Nb2GeO6 (Cc)

The starting structure is a guess, made by putting other elements into another crystal's structure, and relaxing or resizing it with learned potentials.

We optimised the atoms and lattice with plane-wave HSE06, keeping the symmetry. For comparison we relaxed it with the machine-learned potential SevenNet-0, r2SCAN and the hybrid HSEsol.

Computing times, on virtual CPUs of a shared AMD EPYC server
Method | k-points | One run
HSE06 | 4×4×4 | 2.3 min on 2 CPUs
r2SCAN | 4×4×4 | 55 s on 1 CPU
r2SCAN (second run) | 4×4×4 | 65 s on 1 CPU
HSEsol | 3×3×3 | 59 s on 2 CPUs
SevenNet-0 | n/a | under 1 s on 1 CPU
One run is the wall time to compute the 18-atom cell from scratch, at fixed geometry with those k-points, plus any analysis of its bands, orbitals and charges, which differs between methods. Semilocal runs correct the energies, forces and stresses of HSEsol for a coarse k-mesh, and a single run's time leaves them out.

HSEsol is HSE06's screened hybrid on PBEsol in place of PBE.

Formation energy (eV/atom): HSE06 gives −2.392, SevenNet-0 gives −2.296, r2SCAN gives −2.534
Mean static permittivity: r2SCAN gives 36.7
Bulk modulus (GPa): SevenNet-0 gives 85, HSEsol gives 116
Mean electronic permittivity: r2SCAN gives 5.85
Shear modulus (GPa): SevenNet-0 gives 43, HSEsol gives 65

At 0 K, PBEsol in a DFT program finds no imaginary vibration at the zone centre.

The crystal is monoclinic (Cc). Its primitive cell in extended XYZ format, in Å:
18
Lattice="8.4204 -2.4318 0.0017 8.4204 2.4318 0.0017 -0.0358 0 5.5754" pbc="T T T"
O 9.438 -2.052 1.667
O 9.421 2.052 4.454
O 10.637 -0.18 3.495
O 10.655 0.18 0.708
O 3.516 0.278 0.282
O 3.498 -0.278 3.069
O 12.983 -0.292 1.918
O 12.965 0.292 4.706
O 5.837 0.187 4.287
O 5.855 -0.187 1.499
O 15.511 -0.375 0.441
O 15.493 0.375 3.229
Ge 8.432 -1.515 0.016
Ge 8.414 1.515 2.804
Nb 11.163 -1.232 2.132
Nb 11.145 1.232 4.92
Nb 5.485 1.244 0.156
Nb 5.468 -1.244 2.944

Nb has 6 O at 1.80 to 2.21 Å; Ge has 3 O at 1.91 to 2.01 Å.